Relaxed structures: amorphous Fe59B23Zr18

A learned potential made each cell by melting and quenching, and DFT then relaxed it at 0 K.

A cell of the glass, with its volume free (B24Fe60Zr18), relaxed in r2SCAN:
102
Lattice="10.7317 0 0 0 10.7317 0 0 0 10.7317" pbc="T T T"
Fe 6.622 1.778 0.275
Fe 7.183 4.446 0.259
Zr 0.107 7.485 0.301
Zr 10.014 10.445 0.421
B 1.357 3.341 0.499
Fe 2.95 6.711 0.477
Fe 1.288 1.347 0.613
Fe 5.32 7.656 0.689
Fe 4.774 5.092 1.077
Fe 3.347 8.9 1.251
Zr 7.781 8.567 1.381
B 6.005 3.264 1.489
B 6.668 6.255 1.477
Zr 3.555 2.679 1.725
Fe 7.936 0.612 1.833
Zr 5.277 10.619 1.798
B 2.784 0.356 1.914
Fe 10.729 3.222 1.949
Fe 1.19 9.716 1.911
Fe 8.02 3.096 2.238
Zr 9.072 5.599 2.188
B 9.641 1.664 2.526
Zr 1.59 5.041 2.574
Fe 4.271 6.61 2.67
Fe 1.905 7.629 2.744
Fe 10.137 8.244 2.791
Fe 6.219 4.732 2.906
Fe 6.156 1.918 3.219
B 2.687 10.141 3.331
B 4.006 4.718 3.374
Zr 1.254 1.376 3.542
Fe 6.705 7.165 3.495
B 8.21 1.586 3.669
Fe 9.545 10.631 3.72
Fe 4.071 1.012 3.824
Fe 7.191 10.05 3.932
B 4.854 3.349 4.027
Zr 4.371 8.656 4.059
Zr 9.927 3.342 4.546
Fe 2.779 3.624 4.592
Fe 7.114 3.423 4.753
Fe 8.107 5.619 4.819
Fe 2.707 6.291 4.813
Fe 10.577 6.357 4.777
Fe 8.752 8.116 4.753
Zr 1.002 8.945 4.822
B 1.217 4.812 5.384
Fe 2.749 0.008 5.545
Zr 5.217 5.697 5.506
Fe 6.415 8.358 5.686
B 9.413 9.943 5.685
Fe 5.301 10.596 5.681
Zr 7.764 1.157 6.044
Fe 0.178 0.602 6.152
Zr 4.372 2.19 6.178
Fe 1.341 2.632 6.365
B 8.464 4.024 6.44
Fe 3.829 8.596 6.581
B 8.175 9.244 6.68
Fe 1.286 6.772 6.799
Fe 10.381 4.872 6.862
Fe 10.151 8.449 7.002
Fe 6.554 3.697 7.081
Zr 7.883 6.728 7.244
B 2.202 0.998 7.266
Zr 2.876 4.534 7.317
B 5.434 7.51 7.434
Fe 9.895 2.538 7.546
B 3.789 6.777 7.474
Fe 1.691 9.5 7.485
Fe 6.362 9.727 7.66
Fe 3.766 10.603 8.044
Fe 9.329 10.665 7.971
B 4.91 3.347 8.293
Fe 5.702 1.372 8.483
Fe 8.242 4.432 8.573
B 0.713 7.955 8.564
Fe 7.924 1.83 8.681
B 1.018 5.15 8.683
Fe 10.109 6.422 8.743
Fe 0.901 0.747 8.884
Fe 3.221 2.105 8.948
B 10.713 9.467 8.928
Fe 1.104 3.103 9.019
B 10.217 4.345 8.984
Fe 2.252 6.722 8.992
B 6.555 3.374 9.142
Zr 5.366 5.687 9.083
Fe 3.999 8.354 9.194
Fe 8.796 8.59 9.196
Fe 6.476 8.146 9.35
Fe 1.807 9.21 9.933
Fe 5.41 10.091 10.047
Fe 7.662 10.551 10.033
Fe 2.821 4.458 10.249
Fe 4.923 3.271 10.326
B 9.264 5.141 10.32
Fe 7.901 6.588 10.282
B 4.684 1.265 10.36
Fe 3.096 0.173 10.62
Zr 9.459 2.66 10.634
Fe 0.516 5.033 10.699

A cell of the glass, with its volume free (B22Fe58Zr18), relaxed in r2SCAN:
98
Lattice="10.6494 0 0 0 10.6494 0 0 0 10.6494" pbc="T T T"
Fe 7.857 2.301 0.039
Fe 6.617 10.542 0.045
Zr 1.066 5.434 0.179
B 8.738 10.358 0.217
Fe 10.157 1.498 0.323
Fe 8.83 6.564 0.511
Fe 1.071 8.231 0.523
B 9.546 8.581 0.457
Fe 3.686 5.241 0.749
B 5.964 1.803 0.772
B 5.728 5.2 1.078
Zr 2.287 0.047 1.253
Fe 1.519 2.64 1.399
B 4.902 6.823 1.595
Fe 4.751 9.098 1.587
Fe 10.167 10.083 1.664
Fe 4.073 2.687 1.773
Zr 9.305 3.825 1.794
Fe 8.015 0.969 1.891
Zr 7.391 8.809 1.859
Fe 6.454 3.375 2.093
Fe 7.21 5.905 2.371
Fe 5.469 0.715 2.52
Zr 2.607 7.302 2.647
Zr 9.991 7.587 2.802
Fe 10.457 1.464 2.86
Fe 2.554 4.484 2.888
Fe 4.857 5.149 2.895
B 0.772 3.439 3.089
Fe 5.082 7.613 3.506
Fe 0.962 9.811 3.542
Fe 2.047 1.82 3.633
Fe 0.052 5.291 3.622
B 5.685 9.528 3.615
B 7.079 10.572 3.63
Fe 9.105 10.313 3.709
B 6.252 4.369 4.141
Zr 7.684 2.222 4.268
Zr 3.384 10.12 4.366
Fe 8.368 4.754 4.453
B 1.778 5.935 4.528
Zr 4.527 2.591 4.623
Fe 10.187 3.167 4.705
Fe 6.603 6.374 4.741
Fe 7.401 8.759 4.762
Fe 1.723 3.886 5.038
B 0.364 6.799 5.116
Fe 5.813 0.198 5.26
Fe 10.604 1.003 5.349
Zr 4.08 5.574 5.292
Fe 8.922 6.861 5.301
Fe 10.178 8.949 5.278
Fe 2.117 7.883 5.469
Fe 5.029 8.367 5.82
Fe 8.288 0.192 5.882
Fe 2.338 1.753 6.043
Fe 6.536 4.243 6.313
Fe 10.202 5.038 6.28
B 7.051 7.463 6.378
B 2.918 3.855 6.631
Fe 8.809 3.089 6.725
Fe 1.754 5.777 6.66
Fe 6.615 1.808 6.816
Fe 3.981 0.158 6.893
B 3.439 7.191 6.958
Fe 8.456 8.785 7.027
B 3.158 8.919 6.961
Fe 10.612 7.426 7.079
Zr 1.068 10.168 7.136
Fe 5.574 6.425 7.318
Zr 0.886 3.247 7.804
Zr 4.392 2.552 7.959
B 6.829 7.921 8.021
Zr 8.315 5.939 8.053
Zr 6.109 10.205 8.15
B 0.375 5.768 8.306
B 9.929 8.996 8.298
Fe 4.464 8.224 8.377
B 6.007 4.822 8.531
Zr 8.97 0.866 8.552
Fe 7.282 3.248 8.56
Zr 3.509 5.389 8.647
Fe 1.853 7.68 8.559
Fe 3.017 9.965 9.065
Fe 1.631 1.229 9.535
B 6.249 1.692 9.549
Fe 9.518 3.936 9.52
Fe 10.245 7.341 9.495
Fe 8.194 8.795 9.523
Fe 0.101 9.944 9.89
Zr 6.088 7.09 10.123
B 4.739 9.45 10.2
Fe 4.373 0.976 10.34
B 0.7 3.064 10.261
Fe 2.889 3.157 10.253
Fe 5.402 3.617 10.305
Fe 7.437 4.762 10.602
Fe 3.39 7.703 10.593

A cell of the glass, with its volume free (B24Fe60Zr18), relaxed in r2SCAN:
102
Lattice="10.7382 0 0 0 10.7382 0 0 0 10.7382" pbc="T T T"
B 2.181 6.795 0.13
Zr 9.052 7.806 0.056
Fe 4.341 6.73 0.18
Fe 6.194 5.282 0.308
Fe 0.628 3.689 0.637
Zr 8.721 4.462 0.69
Fe 2.921 4.878 0.838
B 10.253 9.936 0.917
Fe 6.805 10.567 0.963
Fe 0.852 8.436 1.2
Fe 0.521 6.071 1.298
B 7.092 8.694 1.441
Fe 1.44 0.196 1.5
Zr 9.717 1.524 1.599
Fe 4.526 3.17 1.598
Fe 5.123 8.29 1.758
Zr 4.1 0.175 2.148
Fe 8.736 9.416 2.244
B 1.587 4.774 2.44
Fe 4.827 5.573 2.446
Fe 2.152 2.492 2.482
Fe 6.618 4.078 2.596
Zr 7.424 6.701 2.595
Zr 2.748 7.272 2.586
B 10.728 9.875 2.577
Fe 6.295 1.674 2.674
B 3.22 4.384 2.822
B 8.207 2.846 3.039
Fe 10.73 3.651 2.999
Fe 10.19 7.605 2.988
Fe 6.265 9.408 3.428
Fe 0.497 0.828 3.742
Fe 8.853 4.738 3.736
Fe 1.463 9.183 3.983
Fe 4.313 3.145 4.102
B 2.006 4.103 4.115
Fe 0.626 5.882 4.091
B 10.038 9.445 4.124
Zr 8.18 0.4 4.154
B 5.615 5.03 4.298
Fe 5.383 7.132 4.266
B 1.086 2.685 4.497
Fe 8.251 8.265 4.52
Fe 9.575 2.498 4.609
Fe 3.395 5.625 4.639
Fe 3.894 9.045 4.624
Fe 5.392 0.62 4.736
B 9.365 6.445 4.734
B 2.177 7.483 5.099
Zr 2.682 0.755 5.16
Zr 6.882 3.015 5.159
Fe 7.299 5.854 5.326
Fe 0.018 7.922 5.502
Fe 0.034 10.441 5.86
B 4.612 2.191 6.043
Fe 2.559 3.275 6.048
Fe 0.325 1.953 6.231
Zr 6.265 8.534 6.348
B 6.816 0.388 6.36
Fe 3.929 7.243 6.449
Fe 8.63 9.771 6.366
Zr 9.355 4.37 6.596
Fe 8.798 7.221 6.616
Fe 8.538 1.516 6.749
Zr 4.908 4.709 6.729
Zr 1.584 5.759 6.835
Fe 4.697 0.05 6.948
Zr 1.978 8.938 7.299
B 7.466 6.031 7.601
B 10.68 7.341 7.554
Fe 6.187 2.068 7.735
Fe 1.637 0.83 7.905
Fe 3.775 2.108 7.931
B 10.106 2.321 7.95
Fe 1.257 3.153 8.064
Fe 9.98 0.28 8.15
B 3.01 4.087 8.227
Fe 9.532 8.756 8.311
B 3.379 10.666 8.543
Fe 5.632 6.494 8.602
B 7.681 7.595 8.573
Fe 4.623 8.733 8.617
Fe 7.126 4.226 8.684
Fe 9.402 6.118 8.663
Fe 3.194 6.67 8.82
Zr 7.101 10.247 8.772
Fe 8.456 2.148 9.162
Fe 10.127 3.933 9.218
Fe 0.79 7.395 9.45
Fe 4.544 4.286 9.629
Fe 1.661 4.995 9.628
B 7.517 6.114 9.57
Fe 4.835 0.528 9.722
Fe 0.1 1.779 9.911
Fe 0.443 9.979 9.851
B 10.504 5.651 10.268
Fe 8.864 0.059 10.448
Zr 2.739 2.012 10.443
Fe 6.399 7.842 10.417
Zr 2.874 9.161 10.502
Zr 6.438 2.349 10.735
B 5.26 9.573 10.735
